Relaxed surfaces of Pt2As3 (R-3c)

Miller indices refer to the conventional cell with roughly a = 6.6 Å, c = 15.5 Å. A slab's termination, or an adsorbate's site, needn't be the most stable one. Unless it was free, the lattice is the bulk crystal's, which may come from another functional.

A (01-15) slab (24 As and 16 Pt atoms), relaxed in RPBE with the first 18 atoms held:
40
Lattice="6.6248 0 0 3.3124 10.9107 0 0 0 25.5792" pbc="T T F"
As 5.337 0.666 10.717
Pt 6.625 2.814 10.657
Pt 3.312 9.428 10.778
As 7.637 5.143 11.255
As 5.613 10.04 11.562
Pt 3.312 5.756 12.038
As 4.6 3.607 12.099
Pt 3.312 1.458 12.16
As 8.925 8.085 12.636
As 1.012 2.071 12.943
Pt 6.625 8.697 13.42
Pt 6.625 4.4 13.541
As 5.337 6.548 13.48
As 4.325 0.115 14.018
As 2.3 5.012 14.325
Pt 6.625 0.728 14.801
Pt 3.312 7.341 14.923
As 4.6 9.49 14.862
As 4.98 7.788 7.507
As 8.098 5.194 7.694
Pt 2.707 7.204 8.369
As 4.411 10.051 8.41
As 5.648 4.192 8.803
Pt 3.246 0.008 9.346
Pt 6.593 6.597 9.301
Pt 3.147 4.537 9.393
As 7.768 8.789 9.491
As 2.338 2.271 9.878
As 4.37 7.103 10.249
As 5.567 3.053 15.33
As 7.599 7.884 15.701
As 2.169 1.366 16.088
Pt 6.79 5.618 16.187
Pt 6.691 10.148 16.233
Pt 3.345 3.559 16.278
As 4.289 5.964 16.776
As 5.526 0.105 17.169
Pt 7.23 2.951 17.211
As 1.839 4.962 17.885
As 4.957 2.368 18.072

A (01-15) slab with H added as an adsorbate (24 As, 1 H and 16 Pt atoms), relaxed in RPBE with the first 20 atoms held:
41
Lattice="6.6248 0 0 3.3124 10.9107 0 0 0 25.5792" pbc="T T F"
As 4.98 7.788 6.257
As 8.098 5.194 6.444
Pt 2.707 7.204 7.119
As 4.411 10.051 7.16
As 5.648 4.192 7.553
Pt 3.246 0.008 8.096
Pt 3.147 4.537 8.143
Pt 6.593 6.597 8.051
As 7.768 8.789 8.241
As 2.338 2.271 8.628
As 4.37 7.103 8.999
Pt 6.625 2.814 9.407
As 5.337 0.666 9.467
Pt 3.312 9.428 9.528
As 7.637 5.143 10.005
As 5.613 10.04 10.312
As 4.6 3.607 10.849
Pt 3.312 5.756 10.788
Pt 3.312 1.458 10.91
As 8.925 8.085 11.386
As 0.991 1.904 11.699
Pt 6.676 4.281 12.17
As 5.427 6.512 12.244
Pt 6.658 8.72 12.292
As 4.333 0.154 12.832
As 2.261 4.764 13.473
Pt 3.357 7.083 13.593
Pt 6.66 0.639 13.746
As 4.556 9.285 13.731
As 5.643 3.024 14.127
As 7.663 7.622 14.438
As 2.416 1.107 14.699
Pt 6.825 5.341 14.921
Pt 6.682 9.777 15.15
Pt 3.44 3.337 15.25
As 4.376 5.812 15.556
Pt 7.328 2.58 15.921
As 8.887 10.765 16.01
H 6.241 9.502 16.633
As 1.765 4.63 16.708
As 5.071 2.103 16.902

A (01-15) slab with H added as an adsorbate (24 As, 1 H and 16 Pt atoms), relaxed in RPBE with the first 20 atoms held:
41
Lattice="6.6248 0 0 3.3124 10.9107 0 0 0 25.5792" pbc="T T F"
As 4.98 7.788 6.257
As 8.098 5.194 6.444
Pt 2.707 7.204 7.119
As 4.411 10.051 7.16
As 5.648 4.192 7.553
Pt 3.246 0.008 8.096
Pt 3.147 4.537 8.143
Pt 6.593 6.597 8.051
As 7.768 8.789 8.241
As 2.338 2.271 8.628
As 4.37 7.103 8.999
Pt 6.625 2.814 9.407
As 5.337 0.666 9.467
Pt 3.312 9.428 9.528
As 7.637 5.143 10.005
As 5.613 10.04 10.312
As 4.6 3.607 10.849
Pt 3.312 5.756 10.788
Pt 3.312 1.458 10.91
As 8.925 8.085 11.386
As 0.997 1.938 11.718
Pt 6.672 4.306 12.187
As 5.405 6.52 12.245
Pt 6.658 8.686 12.173
As 4.388 0.077 12.719
As 2.246 4.82 13.499
Pt 3.35 7.149 13.589
Pt 6.642 0.705 13.745
As 4.598 9.351 13.692
As 5.656 3.102 14.182
As 7.632 7.731 14.419
Pt 6.82 5.44 14.947
As 2.223 1.171 15.002
Pt 6.672 9.918 15.041
Pt 3.435 3.364 15.252
As 4.314 5.892 15.574
As 5.398 0.078 15.889
Pt 7.305 2.799 16.07
As 1.863 4.856 16.697
H 9.624 10.242 16.874
As 5.039 2.277 17.012

A (01-15) slab with H added as an adsorbate (24 As, 1 H and 16 Pt atoms), relaxed in RPBE with the first 20 atoms held:
41
Lattice="6.6248 0 0 3.3124 10.9107 0 0 0 25.5792" pbc="T T F"
As 4.98 7.788 6.257
As 8.098 5.194 6.444
Pt 2.707 7.204 7.119
As 4.411 10.051 7.16
As 5.648 4.192 7.553
Pt 3.246 0.008 8.096
Pt 3.147 4.537 8.143
Pt 6.593 6.597 8.051
As 7.768 8.789 8.241
As 2.338 2.271 8.628
As 4.37 7.103 8.999
Pt 6.625 2.814 9.407
As 5.337 0.666 9.467
Pt 3.312 9.428 9.528
As 7.637 5.143 10.005
As 5.613 10.04 10.312
As 4.6 3.607 10.849
Pt 3.312 5.756 10.788
Pt 3.312 1.458 10.91
As 8.925 8.085 11.386
As 0.999 1.956 11.71
Pt 6.652 4.307 12.204
Pt 6.659 8.687 12.179
As 5.398 6.524 12.255
As 4.405 0.066 12.754
As 2.236 4.839 13.451
Pt 3.341 7.157 13.591
Pt 6.622 0.706 13.707
As 4.55 9.364 13.695
As 5.695 3.093 14.26
As 7.623 7.741 14.436
As 2.193 1.287 14.885
Pt 6.843 5.394 14.944
Pt 6.692 10.042 14.941
Pt 3.413 3.408 15.207
As 4.306 5.886 15.581
As 8.795 10.865 15.966
Pt 7.296 2.801 16.339
As 1.898 4.916 16.699
As 4.928 2.172 16.985
H 1.144 2.003 17.632

A (01-15) slab with O2H added as an adsorbate (24 As, 1 H, 2 O and 16 Pt atoms), relaxed in RPBE with the first 20 atoms held:
43
Lattice="6.6248 0 0 3.3124 10.9107 0 0 0 25.5792" pbc="T T F"
As 4.98 7.788 6.257
As 8.098 5.194 6.444
Pt 2.707 7.204 7.119
As 4.411 10.051 7.16
As 5.648 4.192 7.553
Pt 3.246 0.008 8.096
Pt 3.147 4.537 8.143
Pt 6.593 6.597 8.051
As 7.768 8.789 8.241
As 2.338 2.271 8.628
As 4.37 7.103 8.999
Pt 6.625 2.814 9.407
As 5.337 0.666 9.467
Pt 3.312 9.428 9.528
As 7.637 5.143 10.005
As 5.613 10.04 10.312
As 4.6 3.607 10.849
Pt 3.312 5.756 10.788
Pt 3.312 1.458 10.91
As 8.925 8.085 11.386
As 0.997 1.949 11.723
Pt 6.657 4.314 12.188
As 5.42 6.54 12.194
Pt 6.665 8.697 12.189
As 4.426 0.066 12.736
As 2.271 4.827 13.391
Pt 3.385 7.193 13.6
As 4.599 9.395 13.735
Pt 6.597 0.705 13.752
As 5.606 3.056 14.184
As 7.702 7.789 14.438
As 2.332 1.296 14.712
Pt 6.874 5.47 14.821
Pt 6.789 10.049 14.966
Pt 3.358 3.495 15.354
As 4.458 5.871 15.454
As 5.538 0.009 16.113
Pt 7.215 2.545 16.054
As 1.514 4.618 16.785
As 4.921 2.235 17.036
O 4.091 6.9 16.989
O 4.692 6.233 18.163
H 3.882 5.913 18.609

A (01-15) slab with O2H added as an adsorbate (24 As, 1 H, 2 O and 16 Pt atoms), relaxed in RPBE with the first 20 atoms held:
43
Lattice="6.6248 0 0 3.3124 10.9107 0 0 0 25.5792" pbc="T T F"
As 4.98 7.788 6.257
As 8.098 5.194 6.444
Pt 2.707 7.204 7.119
As 4.411 10.051 7.16
As 5.648 4.192 7.553
Pt 3.246 0.008 8.096
Pt 3.147 4.537 8.143
Pt 6.593 6.597 8.051
As 7.768 8.789 8.241
As 2.338 2.271 8.628
As 4.37 7.103 8.999
Pt 6.625 2.814 9.407
As 5.337 0.666 9.467
Pt 3.312 9.428 9.528
As 7.637 5.143 10.005
As 5.613 10.04 10.312
As 4.6 3.607 10.849
Pt 3.312 5.756 10.788
Pt 3.312 1.458 10.91
As 8.925 8.085 11.386
As 0.999 1.953 11.726
Pt 6.663 4.312 12.182
As 5.414 6.543 12.217
Pt 6.668 8.7 12.193
As 4.423 0.073 12.738
As 2.261 4.849 13.408
Pt 3.375 7.217 13.617
As 4.597 9.413 13.722
Pt 6.59 0.714 13.754
As 5.602 3.075 14.197
As 7.697 7.801 14.45
As 2.339 1.321 14.691
Pt 6.851 5.483 14.812
Pt 6.774 10.061 14.97
Pt 3.356 3.514 15.373
As 4.471 5.893 15.476
As 5.525 0.013 16.11
Pt 7.222 2.553 16.051
As 1.504 4.639 16.777
As 4.927 2.243 17.036
O 4.502 6.785 17.124
H 3.325 8.288 17.243
O 3.191 7.348 17.49

A (01-15) slab (24 As and 16 Pt atoms), relaxed in RPBE with the first 20 atoms held:
40
Lattice="6.6248 0 0 3.3124 10.9107 0 0 0 25.5792" pbc="T T F"
As 4.98 7.788 6.257
As 8.098 5.194 6.444
Pt 2.707 7.204 7.119
As 4.411 10.051 7.16
As 5.648 4.192 7.553
Pt 3.246 0.008 8.096
Pt 3.147 4.537 8.143
Pt 6.593 6.597 8.051
As 7.768 8.789 8.241
As 2.338 2.271 8.628
As 4.37 7.103 8.999
Pt 6.625 2.814 9.407
As 5.337 0.666 9.467
Pt 3.312 9.428 9.528
As 7.637 5.143 10.005
As 5.613 10.04 10.312
As 4.6 3.607 10.849
Pt 3.312 5.756 10.788
Pt 3.312 1.458 10.91
As 8.925 8.085 11.386
As 1.001 1.949 11.715
Pt 6.661 4.314 12.183
Pt 6.655 8.691 12.179
As 5.395 6.528 12.255
As 4.418 0.069 12.758
As 2.231 4.849 13.47
Pt 3.342 7.169 13.606
Pt 6.631 0.704 13.743
As 4.581 9.36 13.716
As 5.605 3.089 14.156
As 7.635 7.743 14.424
As 2.269 1.219 14.875
Pt 6.783 5.444 14.918
Pt 6.757 9.997 14.974
Pt 3.389 3.416 15.236
As 4.325 5.893 15.568
Pt 7.261 2.712 16.012
As 8.843 10.871 16.028
As 1.741 4.771 16.706
As 4.989 2.207 16.95
